Relaxed structures: P-43m Cu3NbS4(110) on F-43m GaAs(110)

1 cell of Cu3NbS4(110) on 2 of GaAs(110), with [001] along [001]; the film is strained by +3.7% and +3.7% in the plane and −2.2% along its normal. The learned potential PET-MAD placed the film on the substrate, for up to three pairs of terminations. DFT then relaxed up to 6 Å on each side of the interface, with the rest of the substrate held and the rest of the film rigid, and the same atoms of each slab alone.

The strained slab of P-43m Cu3NbS4(110) alone (15 Cu, 5 Nb and 20 S atoms), relaxed in r2SCAN+rVV10:
40
Lattice="0 5.6497 0 -7.9899 0 0 0 0 32" pbc="T T F"
S -0.019 1.084 6.636
Cu -6.243 2.347 7.001
Nb -0.357 2.556 8.432
S -2.152 3.972 8.467
Cu -0.271 5.383 8.536
S -6.398 3.909 8.561
S -0.387 1.243 10.346
Cu -2.342 2.603 10.33
S -4.351 1.23 10.369
Cu -6.395 2.501 10.392
Nb -4.347 2.59 12.234
S -6.225 3.942 12.238
S -2.468 3.934 12.234
Cu -4.353 5.411 12.239
S -4.344 1.235 14.104
S -0.347 1.234 14.134
Cu -6.34 2.545 14.117
Cu -2.348 2.552 14.12
Nb -0.352 2.59 16.001
S -6.463 3.934 16
S -2.23 3.942 16.004
Cu -0.358 5.411 16.006
S -4.342 1.234 17.901
S -0.349 1.235 17.87
Cu -2.345 2.545 17.883
Cu -6.343 2.552 17.886
Nb -4.347 2.59 19.767
S -6.225 3.942 19.77
S -2.468 3.934 19.766
Cu -4.353 5.411 19.772
S -4.355 1.233 21.634
Cu -6.39 2.491 21.607
S -0.395 1.252 21.678
Cu -2.349 2.601 21.673
S -6.402 3.924 23.433
S -2.15 3.967 23.536
Cu -0.279 5.391 23.475
Nb -0.352 2.568 23.583
Cu -6.197 2.309 24.942
S -7.985 1.091 25.369
